Relaxed structures from a DFT study of interstitial O in amorphous InGaZnO4

They can include metastable forms and reference structures, such as a clean host or a free molecule. Learned potentials proposed many of the starting structures, and made any amorphous part.

A periodic cell (Ga24In24O97Zn24), relaxed in r2SCAN:
169
Lattice="12.9211 0 0 0 12.9211 0 0 0 12.9211" pbc="T T T"
Zn 11.958 5.24 0.053
Ga 8.911 6.816 0.141
O 9.19 11.529 0.141
O 3.54 12.387 0.097
O 8.34 3.693 0.286
In 3.718 4.732 0.465
O 2.895 6.789 0.473
Ga 10.042 0.127 0.576
O 6 7.943 0.578
Ga 4.142 8.229 0.788
O 1.242 11.187 0.869
O 6.445 1.512 1.138
O 5.823 4.899 1.111
O 11.431 9.724 1.135
O 3.474 2.518 1.327
O 0.54 2.629 1.422
In 7.359 9.803 1.373
O 9.635 1.66 1.482
In 12.124 7.828 1.488
Ga 7.945 2.448 1.626
O 12.916 5.886 1.552
Ga 12.515 11.102 1.572
O 11.51 12.674 1.636
O 3.701 9.727 1.696
O 8.157 6.606 1.839
In 11.481 2.713 2.036
Ga 6.246 6.505 1.986
In 2.914 11.586 2.037
Ga 2.004 3.218 2.318
Zn 1.685 6.543 2.32
Zn 4.895 1.508 2.353
O 2.853 4.897 2.401
O 4.561 7.304 2.564
O 0.935 8.435 2.639
O 10.774 4.441 2.88
O 8.738 9.906 2.966
O 6.065 10.033 2.986
O 3.731 0.148 3.149
Zn 9.411 5.745 3.089
O 10.758 7.332 3.181
O 8.112 2.943 3.349
O 12.577 10.994 3.429
O 4.973 2.817 3.747
Zn 12.207 5.424 3.684
In 4.179 9.18 3.697
O 11.558 1.782 3.946
Zn 3.963 5.94 3.896
O 6.213 5.89 3.892
Ga 9.818 8.716 3.908
In 11.267 12.6 3.87
Ga 0.85 9.704 3.978
O 2.507 10.623 4.02
O 9.143 0.197 4.062
O 1.878 2.757 4.078
O 1.003 6.031 4.185
Zn 9.592 2.145 4.348
In 6.632 3.869 4.364
Ga 7.202 9.701 4.362
O 8.162 8.164 4.728
Ga 3.54 2.997 4.876
O 8.647 5.316 4.932
O 3.285 7.62 5.029
In 2.91 12.722 5.027
O 0.887 0.243 5.158
Ga 7.381 6.634 5.191
Ga 7.851 12.738 5.257
In 0.209 2.423 5.36
O 3.855 4.731 5.413
Ga 1.501 7.223 5.421
O 5.449 9.375 5.421
O 10.586 9.528 5.363
O 6.089 0.158 5.487
O 12.012 4.315 5.494
O 0.54 8.796 5.606
O 7.738 10.879 5.693
O 11.215 12.35 5.926
O 3.559 1.597 6.083
O 9.517 2.711 6.181
O 6.375 3.446 6.337
In 10.097 4.707 6.42
Zn 4.64 7.911 6.506
In 9.745 11.055 6.578
In 5.591 11.184 6.672
O 3.539 11.627 6.661
Ga 12.855 12.64 6.675
O 6.434 6.843 6.758
O 10.591 6.816 6.944
In 11.743 8.572 6.899
In 5.662 1.607 7.006
O 1.558 3.561 6.972
O 8.606 12.869 7.013
Zn 0.044 4.913 7.084
O 1.244 6.45 7.134
In 2.995 5.08 7.239
O 12.904 1.465 7.28
Zn 6.654 4.982 7.426
Ga 9.061 1.659 7.563
O 0.429 11.166 7.612
Zn 2.329 1.95 7.788
Zn 2.269 10.79 7.758
O 3.836 6.873 7.924
O 8.61 5.14 8.019
O 10.675 10.068 8.119
O 5.532 9.734 8.175
O 5.768 12.656 8.225
O 11.519 4.302 8.256
Zn 6.61 8.17 8.318
Ga 9.362 6.831 8.353
O 7.506 2.01 8.546
O 4.33 2.074 8.55
O 8.436 8.372 8.611
Zn 12.034 2.387 8.708
Zn 1.72 7.707 8.682
O 10.281 1.547 8.905
O 12.758 8.379 8.912
O 2.742 9.327 8.851
O 2.14 0.5 9.106
O 5.987 4.894 9.189
Zn 7.373 0.096 9.252
O 3.128 4.434 9.267
In 12.391 10.482 9.418
In 4.194 0.176 9.569
Zn 7.88 3.769 9.553
Ga 4.377 9.579 9.632
Zn 9.369 9.725 9.657
Ga 10.995 4.857 9.935
In 4.358 6.23 9.874
O 10.314 6.584 9.895
O 8.921 11.833 9.925
O 11.948 12.562 9.914
In 4.843 3.347 10.115
O 5.41 8.042 10.136
Ga 10.246 0.233 10.166
Ga 0.788 0.12 10.315
O 0.177 2.818 10.256
O 2.195 6.649 10.401
In 1.405 4.525 10.456
O 1.105 11.186 10.534
O 4.134 11.196 10.548
O 9.605 3.84 10.562
O 10.979 9.606 10.837
In 11.832 7.635 10.852
O 12.453 5.461 10.991
O 6.561 12.89 11.077
O 6.741 3.176 11.197
O 4.37 1.581 11.255
O 8.197 9.01 11.381
O 4.813 5.03 11.602
Zn 6.588 7.871 11.632
Zn 7.867 11.493 11.634
O 9.969 1.077 11.824
O 7.653 6.184 11.885
O 0.979 0.796 12.007
Ga 1.992 7.589 11.977
O 3.297 8.939 11.986
In 2.374 10.806 12.035
Zn 6.265 1.529 12.141
Ga 9.696 2.943 12.149
O 2.168 3.699 12.208
Zn 5.183 11.837 12.185
Zn 0.147 2.558 12.266
O 0.305 8.105 12.323
Ga 6.75 4.643 12.393
In 2.801 1.515 12.594
Zn 10.34 10.045 12.576
O 6.485 10.642 12.699
O 8.734 8.775 12.763
O 11.352 3.387 12.872
O 10.716 6.817 12.875

A periodic cell (Ga24In24O97Zn24), relaxed in HSE06:
169
Lattice="12.9211 0 0 0 12.9211 0 0 0 12.9211" pbc="T T T"
Zn 11.939 5.269 0.05
Ga 8.896 6.839 0.148
O 9.277 11.562 0.085
O 3.527 12.376 0.09
O 8.332 3.673 0.275
In 3.707 4.738 0.452
O 2.894 6.787 0.472
Ga 10.091 0.151 0.562
O 5.986 7.956 0.579
Ga 4.129 8.225 0.807
O 1.25 11.196 0.879
O 6.448 1.521 1.138
O 5.804 4.908 1.088
O 11.457 9.728 1.119
O 3.459 2.496 1.32
O 0.532 2.636 1.423
In 7.306 9.75 1.404
O 9.652 1.664 1.484
In 12.107 7.835 1.499
Ga 7.956 2.437 1.624
O 12.892 5.904 1.558
Ga 12.524 11.104 1.581
O 11.533 12.68 1.643
O 3.696 9.711 1.731
O 8.139 6.603 1.837
In 11.486 2.731 2.038
Ga 6.236 6.49 1.988
In 2.924 11.569 2.037
Ga 2.004 3.205 2.31
Zn 1.663 6.538 2.313
Zn 4.89 1.502 2.351
O 2.842 4.887 2.38
O 4.571 7.291 2.574
O 0.909 8.436 2.648
O 10.773 4.44 2.88
O 8.703 9.884 2.965
O 6.041 9.999 3.023
O 3.737 0.12 3.149
Zn 9.409 5.745 3.091
O 10.736 7.344 3.172
O 8.102 2.94 3.346
O 12.569 10.999 3.433
O 4.955 2.815 3.746
Zn 12.202 5.427 3.689
In 4.167 9.173 3.721
O 11.565 1.785 3.939
Zn 3.947 5.916 3.886
O 6.222 5.854 3.891
Ga 9.789 8.711 3.909
In 11.264 12.615 3.851
Ga 0.837 9.706 3.979
O 2.497 10.612 4.021
O 9.149 0.199 4.068
O 1.873 2.763 4.074
O 1.002 6.034 4.184
Zn 9.593 2.149 4.352
In 6.617 3.84 4.361
Ga 7.185 9.69 4.388
O 8.139 8.151 4.729
Ga 3.528 2.995 4.881
O 8.665 5.319 4.942
O 3.274 7.612 5.015
In 2.919 12.722 5.021
O 0.914 0.255 5.168
Ga 7.382 6.612 5.184
Ga 7.862 12.727 5.262
In 0.209 2.422 5.353
O 3.837 4.725 5.421
Ga 1.492 7.224 5.419
O 10.565 9.504 5.367
O 6.109 0.156 5.514
O 12.006 4.306 5.492
O 5.431 9.377 5.453
O 0.523 8.789 5.606
O 7.744 10.875 5.693
O 11.238 12.318 5.891
O 3.57 1.593 6.079
O 9.517 2.711 6.188
O 6.369 3.439 6.33
In 10.099 4.7 6.429
Zn 4.635 7.864 6.479
In 9.762 11.053 6.558
O 3.548 11.621 6.636
O 6.439 6.837 6.748
In 5.591 11.193 6.684
Ga 12.858 12.647 6.66
In 11.727 8.562 6.896
In 5.663 1.609 7.013
O 1.562 3.552 6.968
O 10.6 6.808 6.957
O 8.64 12.857 6.998
Zn 0.046 4.905 7.073
O 1.25 6.446 7.127
In 2.981 5.074 7.242
O 12.88 1.47 7.256
Zn 6.66 4.974 7.43
Ga 9.078 1.642 7.561
O 0.436 11.199 7.63
Zn 2.267 10.789 7.729
Zn 2.352 1.949 7.784
O 3.842 6.848 7.914
O 8.614 5.134 8.021
O 10.677 10.072 8.101
O 5.618 9.789 8.217
O 5.753 12.675 8.23
O 11.52 4.308 8.25
Zn 6.633 8.185 8.285
Ga 9.378 6.813 8.369
O 7.525 1.998 8.538
O 4.338 2.081 8.554
O 8.45 8.344 8.643
Zn 12.039 2.392 8.7
Zn 1.727 7.716 8.682
O 2.789 9.321 8.793
O 10.293 1.531 8.902
O 12.764 8.393 8.899
O 2.148 0.505 9.117
O 5.969 4.89 9.182
Zn 7.364 0.092 9.262
O 3.113 4.437 9.268
In 12.381 10.48 9.406
In 4.196 0.19 9.579
Zn 7.896 3.751 9.555
Ga 4.401 9.594 9.603
Zn 9.361 9.74 9.651
Ga 11.03 4.845 9.941
In 4.356 6.229 9.861
O 10.344 6.568 9.895
O 8.92 11.848 9.931
O 11.953 12.547 9.931
In 4.835 3.358 10.113
O 5.386 8.042 10.131
Ga 10.254 0.231 10.173
Ga 0.798 0.083 10.309
O 0.144 2.886 10.26
O 2.206 6.662 10.403
In 1.414 4.541 10.475
O 1.102 11.159 10.537
O 4.13 11.197 10.537
O 9.625 3.844 10.561
In 11.842 7.64 10.837
O 10.975 9.59 10.817
O 12.469 5.483 10.998
O 6.553 12.895 11.083
O 4.362 1.591 11.25
O 6.729 3.189 11.188
O 8.156 9.047 11.431
O 4.797 5.032 11.59
Zn 6.575 7.859 11.621
Zn 7.879 11.535 11.68
O 10.003 1.104 11.819
O 7.645 6.189 11.896
O 0.993 0.814 11.973
Ga 1.992 7.595 11.981
O 3.274 8.954 12.027
In 2.364 10.81 12.042
Zn 6.262 1.541 12.139
Ga 9.709 2.958 12.149
O 2.174 3.701 12.21
Zn 5.175 11.822 12.169
Zn 0.143 2.566 12.256
O 0.299 8.088 12.311
Ga 6.747 4.643 12.388
In 2.802 1.508 12.586
Zn 10.348 10.025 12.571
O 8.702 8.793 12.766
O 6.517 10.744 12.805
O 11.353 3.407 12.882
O 10.695 6.838 12.885

A periodic cell (Ga24In24O97Zn24, charge -1, net moment 1 μB), relaxed in r2SCAN:
169
Lattice="12.9211 0 0 0 12.9211 0 0 0 12.9211" pbc="T T T"
Zn 11.949 5.22 0.048
O 3.59 12.331 0.116
Ga 8.891 6.842 0.224
O 8.62 8.686 0.158
O 9.031 11.478 0.16
O 8.36 3.673 0.28
Ga 9.964 0.078 0.542
In 3.73 4.715 0.473
O 2.853 6.763 0.484
O 5.865 7.711 0.51
Ga 4.118 8.192 0.788
O 1.243 11.181 0.888
O 11.418 9.696 1.012
O 5.819 4.808 1.098
O 6.463 1.464 1.156
O 3.486 2.47 1.345
O 9.616 1.606 1.493
O 0.545 2.588 1.45
O 0.005 5.868 1.549
In 12.117 7.812 1.453
In 7.731 10.087 1.461
Ga 12.487 11.049 1.521
Ga 7.944 2.447 1.617
O 11.439 12.594 1.578
O 3.787 9.719 1.716
O 8.133 6.414 1.868
Ga 6.226 6.45 1.946
In 11.474 2.66 2.027
In 2.924 11.543 2.055
Ga 2.018 3.193 2.322
Zn 1.712 6.533 2.313
Zn 4.914 1.479 2.37
O 2.859 4.862 2.403
O 4.523 7.285 2.605
O 0.935 8.438 2.591
O 10.831 4.406 2.882
O 6.248 10.046 2.913
Zn 9.434 5.676 3.083
O 3.773 0.095 3.162
O 10.778 7.321 3.152
O 8.985 10.138 3.167
O 8.126 2.942 3.34
O 12.537 10.934 3.385
Zn 12.271 5.417 3.654
In 4.254 9.152 3.703
O 4.98 2.77 3.777
O 6.2 5.827 3.84
In 11.144 12.496 3.79
O 11.541 1.684 3.913
Ga 9.893 8.706 3.939
O 9.077 0.183 4.04
Zn 4.02 5.956 3.974
Ga 0.854 9.682 3.953
O 2.523 10.585 4.019
O 1.887 2.728 4.085
O 1.049 6.076 4.194
Zn 9.588 2.106 4.33
In 6.638 3.84 4.371
Ga 7.264 9.723 4.387
O 8.168 8.125 4.545
Ga 3.541 2.978 4.896
O 8.674 5.298 4.915
In 2.957 12.687 5.044
Ga 7.386 6.615 5.105
O 3.386 7.64 5.138
O 0.941 0.197 5.155
In 0.199 2.351 5.316
Ga 7.859 12.706 5.302
O 3.859 4.704 5.44
Ga 1.597 7.243 5.447
O 5.531 9.427 5.366
O 6.093 0.103 5.531
O 12.063 4.266 5.456
O 10.618 9.43 5.457
O 0.588 8.795 5.603
O 7.773 10.85 5.776
O 11.232 12.279 5.848
O 3.587 1.57 6.096
O 9.546 2.683 6.157
O 6.413 3.409 6.346
In 10.139 4.67 6.367
O 6.428 6.756 6.624
In 9.78 11.02 6.581
Ga 12.858 12.595 6.629
Zn 4.836 7.952 6.675
In 5.603 11.139 6.716
O 3.552 11.595 6.697
O 10.682 6.748 6.905
In 11.818 8.528 6.941
In 5.695 1.582 7.019
O 1.598 3.546 6.993
Zn 0.088 4.887 7.04
O 8.669 12.875 7.009
O 1.27 6.441 7.139
O 12.86 1.429 7.223
In 3.04 5.083 7.281
Zn 6.658 5.009 7.395
Ga 9.083 1.668 7.566
O 0.415 11.144 7.613
Zn 2.25 10.749 7.745
Zn 2.38 1.953 7.789
O 8.647 5.082 7.975
O 3.856 6.864 8.01
O 5.368 9.56 8.112
O 10.73 10.103 8.145
O 11.568 4.289 8.241
Ga 9.366 6.783 8.237
O 8.509 8.376 8.258
O 5.807 12.591 8.275
O 4.375 2.03 8.563
O 7.518 1.994 8.551
Zn 12.09 2.393 8.676
Zn 1.733 7.642 8.718
O 10.309 1.625 8.903
O 12.76 8.368 8.938
O 2.637 9.323 8.923
Zn 6.809 8.617 8.97
O 2.155 0.501 9.084
O 6.033 4.854 9.183
Zn 7.386 0.132 9.308
O 3.16 4.394 9.289
Zn 9.397 9.692 9.518
In 12.406 10.494 9.465
In 4.189 0.133 9.564
Zn 7.869 3.784 9.551
Ga 4.274 9.507 9.689
O 10.286 6.59 9.82
Ga 10.964 4.861 9.886
In 4.464 6.242 9.925
O 8.955 11.964 9.908
O 11.964 12.599 9.911
In 4.865 3.322 10.124
Ga 10.278 0.307 10.155
O 0.272 2.68 10.243
Ga 0.788 0.212 10.306
O 5.381 8.101 10.328
O 2.208 6.599 10.423
In 1.423 4.477 10.453
O 7.74 9.564 10.52
O 1.104 11.251 10.533
O 9.602 3.838 10.553
O 4.143 11.166 10.554
O 10.907 9.565 10.821
In 11.791 7.6 10.85
O 12.439 5.401 10.953
O 6.754 3.161 11.214
O 6.59 12.812 11.166
O 4.404 1.531 11.251
Zn 7.822 11.294 11.455
O 4.814 4.985 11.598
O 9.965 1.073 11.837
O 7.685 6.23 11.88
Zn 6.837 8.299 11.86
O 1.027 0.761 12.044
Ga 1.97 7.56 11.975
O 3.225 8.948 12.014
In 2.341 10.825 12.038
Ga 9.708 2.948 12.143
Zn 6.291 1.509 12.156
O 2.166 3.659 12.226
Zn 5.212 11.722 12.197
Zn 0.207 2.541 12.304
O 0.278 8.073 12.296
Ga 6.772 4.695 12.371
In 2.854 1.468 12.608
Zn 10.13 9.811 12.556
O 6.493 10.432 12.687
O 10.714 6.789 12.845
O 11.378 3.352 12.864

A periodic cell (Ga24In24O97Zn24, charge -1, net moment 1 μB), relaxed in HSE06:
169
Lattice="12.9211 0 0 0 12.9211 0 0 0 12.9211" pbc="T T T"
Zn 11.936 5.236 0.047
O 3.607 12.302 0.097
Ga 8.88 6.844 0.23
O 8.619 8.684 0.162
O 9.041 11.483 0.192
O 8.349 3.646 0.267
In 3.72 4.72 0.464
O 2.846 6.758 0.49
O 5.843 7.693 0.529
Ga 9.982 0.081 0.556
Ga 4.106 8.179 0.811
O 1.258 11.203 0.898
O 11.451 9.7 1.004
O 5.8 4.805 1.083
O 6.47 1.46 1.155
O 3.47 2.428 1.342
O 0.536 2.584 1.443
In 7.725 10.071 1.447
O 9.63 1.613 1.492
In 12.108 7.814 1.466
Ga 12.504 11.052 1.533
Ga 7.951 2.438 1.619
O 12.902 5.877 1.561
O 11.45 12.59 1.585
O 3.783 9.701 1.742
Ga 6.217 6.432 1.95
O 8.123 6.394 1.863
In 11.479 2.679 2.025
In 2.945 11.528 2.051
Ga 2.017 3.17 2.31
Zn 1.694 6.518 2.313
Zn 4.914 1.473 2.372
O 2.845 4.84 2.38
O 4.524 7.275 2.63
O 0.911 8.438 2.601
O 10.829 4.398 2.894
O 6.253 10.059 2.887
Zn 9.436 5.678 3.089
O 10.764 7.329 3.147
O 3.783 0.069 3.163
O 8.968 10.12 3.152
O 8.113 2.938 3.341
O 12.543 10.947 3.39
Zn 12.268 5.423 3.664
In 4.248 9.148 3.713
O 4.965 2.772 3.777
O 6.209 5.802 3.845
In 11.172 12.527 3.785
O 11.557 1.701 3.907
Ga 9.871 8.702 3.937
O 9.106 0.195 4.049
Zn 4.014 5.95 3.989
Ga 0.848 9.684 3.955
O 2.516 10.578 4.012
O 1.88 2.732 4.08
O 1.056 6.082 4.201
Zn 9.598 2.127 4.337
In 6.624 3.821 4.368
Ga 7.263 9.736 4.363
O 8.144 8.126 4.53
Ga 3.529 2.979 4.897
O 8.694 5.314 4.929
In 2.955 12.695 5.031
Ga 7.39 6.61 5.1
O 3.38 7.652 5.147
O 0.956 0.215 5.164
In 0.199 2.366 5.314
O 5.533 9.453 5.343
Ga 7.885 12.708 5.301
O 6.127 0.12 5.545
O 12.052 4.273 5.466
O 3.84 4.7 5.45
Ga 1.592 7.25 5.453
O 10.6 9.412 5.455
O 0.574 8.794 5.608
O 7.788 10.856 5.755
O 11.258 12.258 5.825
O 3.597 1.569 6.09
O 9.548 2.698 6.169
O 6.406 3.415 6.339
In 10.133 4.683 6.392
O 6.444 6.77 6.621
In 9.799 11.02 6.555
Ga 12.862 12.612 6.624
Zn 4.835 7.947 6.661
In 5.606 11.152 6.693
O 3.562 11.585 6.653
O 10.664 6.763 6.937
In 11.796 8.528 6.94
In 5.706 1.59 7.017
O 1.604 3.543 6.993
Zn 0.09 4.881 7.043
O 8.706 12.868 6.996
O 1.274 6.439 7.14
O 12.836 1.444 7.203
In 3.028 5.083 7.287
Zn 6.661 5.017 7.398
Ga 9.107 1.657 7.564
O 0.432 11.185 7.63
Zn 2.253 10.729 7.686
Zn 2.407 1.958 7.789
O 8.644 5.1 7.992
O 3.871 6.838 8.004
O 5.379 9.568 8.084
O 10.739 10.113 8.12
O 11.565 4.302 8.246
Ga 9.373 6.788 8.285
O 5.8 12.59 8.262
O 8.526 8.384 8.389
O 7.539 1.981 8.537
O 4.395 2.033 8.561
Zn 12.103 2.404 8.678
Zn 1.714 7.64 8.727
O 10.327 1.613 8.904
O 12.746 8.375 8.935
O 2.648 9.31 8.867
Zn 6.78 8.588 8.952
O 2.171 0.509 9.099
O 6.02 4.851 9.179
Zn 7.388 0.119 9.295
O 3.146 4.391 9.291
In 12.405 10.485 9.447
Zn 9.398 9.78 9.544
In 4.203 0.145 9.561
Zn 7.877 3.774 9.552
Ga 4.273 9.514 9.639
O 10.306 6.571 9.849
Ga 10.991 4.849 9.907
In 4.454 6.235 9.917
O 8.979 11.963 9.892
O 11.982 12.584 9.917
In 4.856 3.332 10.12
Ga 10.301 0.301 10.153
Ga 0.814 0.149 10.302
O 0.249 2.755 10.253
O 5.351 8.1 10.304
O 2.213 6.607 10.43
In 1.433 4.493 10.479
O 1.098 11.206 10.549
O 4.127 11.161 10.512
O 9.621 3.824 10.557
O 7.67 9.585 10.559
O 10.905 9.573 10.823
In 11.784 7.611 10.856
O 12.452 5.421 10.969
O 6.579 12.827 11.149
O 4.394 1.54 11.239
O 6.738 3.173 11.207
Zn 7.871 11.374 11.492
O 4.797 4.99 11.589
O 9.977 1.058 11.84
O 7.671 6.231 11.891
Zn 6.795 8.273 11.873
O 1.049 0.768 12.009
Ga 1.966 7.561 11.984
O 3.206 8.951 12.049
Ga 9.716 2.939 12.147
In 2.341 10.818 12.052
Zn 5.22 11.691 12.129
Zn 6.283 1.519 12.151
O 2.18 3.658 12.232
Zn 0.208 2.538 12.291
O 0.271 8.052 12.292
Ga 6.761 4.693 12.368
In 2.864 1.451 12.598
Zn 10.14 9.802 12.576
O 6.502 10.388 12.637
O 11.375 3.357 12.87
O 10.7 6.8 12.859

A periodic cell (Ga24In24O97Zn24, charge -2), relaxed in r2SCAN:
169
Lattice="12.9211 0 0 0 12.9211 0 0 0 12.9211" pbc="T T T"
Zn 11.933 5.243 0.034
O 3.566 12.344 0.12
Ga 8.852 6.863 0.182
O 8.594 8.708 0.179
O 9.046 11.502 0.159
O 8.36 3.629 0.284
Ga 9.999 0.082 0.53
In 3.73 4.715 0.476
O 2.838 6.753 0.499
O 5.839 7.652 0.452
Ga 4.121 8.183 0.79
O 1.242 11.167 0.888
O 11.401 9.7 1.003
O 5.819 4.778 1.099
O 6.46 1.434 1.152
O 3.482 2.473 1.351
In 12.096 7.815 1.444
O 9.633 1.59 1.505
O 0.549 2.583 1.459
In 7.723 10.152 1.488
Ga 12.485 11.036 1.518
Ga 7.949 2.406 1.616
O 12.902 5.864 1.556
O 11.463 12.595 1.58
O 3.777 9.701 1.733
O 8.128 6.413 1.846
Ga 6.226 6.44 1.919
In 11.479 2.663 2.032
In 2.923 11.529 2.054
Ga 2.019 3.196 2.332
Zn 1.696 6.53 2.311
Zn 4.91 1.471 2.366
O 2.857 4.864 2.412
O 4.543 7.281 2.601
O 0.916 8.434 2.586
O 10.814 4.391 2.908
O 6.239 10.045 2.955
Zn 9.428 5.684 3.059
O 3.767 0.089 3.158
O 10.771 7.321 3.151
O 8.984 10.148 3.187
O 8.112 2.903 3.339
O 12.53 10.92 3.384
Zn 12.261 5.418 3.651
In 4.268 9.146 3.712
O 4.973 2.758 3.778
O 6.204 5.805 3.819
In 11.142 12.483 3.79
O 11.547 1.673 3.914
Ga 9.89 8.707 3.943
O 9.079 0.172 4.029
Zn 4.032 5.954 3.973
Ga 0.852 9.672 3.952
O 2.518 10.579 4.02
O 1.894 2.719 4.091
O 1.039 6.074 4.193
Zn 9.593 2.096 4.322
In 6.637 3.827 4.362
Ga 7.259 9.707 4.414
O 8.168 8.112 4.545
Ga 3.544 2.971 4.909
O 8.677 5.287 4.897
In 2.957 12.679 5.041
O 0.939 0.185 5.148
Ga 7.382 6.597 5.089
O 3.386 7.63 5.13
In 0.205 2.338 5.316
Ga 7.862 12.699 5.294
O 3.859 4.7 5.441
Ga 1.599 7.237 5.445
O 5.532 9.406 5.391
O 6.095 0.097 5.519
O 12.082 4.25 5.453
O 10.616 9.431 5.458
O 0.586 8.787 5.601
O 7.773 10.848 5.79
O 11.23 12.271 5.852
O 3.591 1.559 6.104
O 9.556 2.683 6.143
O 6.411 3.395 6.337
In 10.151 4.668 6.351
O 6.397 6.709 6.586
In 9.774 11.013 6.602
Ga 12.857 12.588 6.627
Zn 4.852 7.951 6.697
In 5.608 11.132 6.72
O 3.557 11.579 6.68
O 10.707 6.728 6.882
In 11.812 8.522 6.944
In 5.704 1.569 7.022
O 1.62 3.537 7.005
Zn 0.106 4.881 7.034
O 8.677 12.889 6.99
O 1.285 6.435 7.138
O 12.883 1.42 7.226
In 3.056 5.086 7.29
Zn 6.674 4.991 7.394
Ga 9.089 1.679 7.56
O 0.425 11.148 7.619
Zn 2.404 1.943 7.813
Zn 2.262 10.769 7.762
O 8.661 5.072 7.959
O 3.859 6.869 8.026
O 5.377 9.559 8.113
O 10.738 10.09 8.145
O 11.584 4.291 8.231
Ga 9.36 6.792 8.201
O 8.51 8.363 8.187
O 5.816 12.592 8.262
O 7.526 2.003 8.543
O 4.396 2.025 8.577
Zn 12.115 2.402 8.67
Zn 1.743 7.647 8.721
O 10.327 1.66 8.887
O 12.769 8.365 8.937
O 2.638 9.333 8.927
Zn 6.847 8.643 8.999
O 2.198 0.485 9.113
O 6.042 4.858 9.182
Zn 7.408 0.124 9.291
O 3.166 4.4 9.294
Zn 9.374 9.687 9.532
In 12.393 10.495 9.463
In 4.255 0.142 9.625
Zn 7.875 3.792 9.559
Ga 4.286 9.516 9.675
O 10.294 6.596 9.787
Ga 10.965 4.871 9.866
In 4.493 6.262 9.943
O 8.98 12.024 9.87
O 11.984 12.623 9.87
Ga 10.3 0.334 10.133
In 4.867 3.335 10.127
O 0.286 2.707 10.236
Ga 0.806 0.197 10.303
O 5.365 8.126 10.345
O 2.21 6.605 10.43
O 9.615 3.839 10.548
In 1.429 4.497 10.457
O 7.715 9.61 10.501
O 1.083 11.239 10.552
O 4.13 11.156 10.572
In 11.777 7.608 10.846
O 10.917 9.572 10.826
O 12.432 5.41 10.95
O 6.507 12.823 11.11
O 6.755 3.148 11.211
O 4.375 1.576 11.279
Zn 7.812 11.331 11.454
O 4.806 4.979 11.6
O 10.016 1.088 11.832
O 7.723 6.152 11.85
Zn 6.775 8.546 11.915
O 1.001 0.771 12.041
Ga 1.961 7.554 11.988
O 3.208 8.94 12.042
In 2.347 10.82 12.036
Ga 9.719 2.954 12.139
Zn 6.273 1.499 12.15
O 2.142 3.676 12.243
Zn 5.209 11.712 12.24
Zn 0.199 2.56 12.292
O 0.267 8.055 12.303
Ga 6.784 4.675 12.377
Zn 10.099 9.82 12.545
In 2.824 1.473 12.623
O 10.694 6.808 12.837
O 6.46 10.466 12.795
O 11.381 3.368 12.875
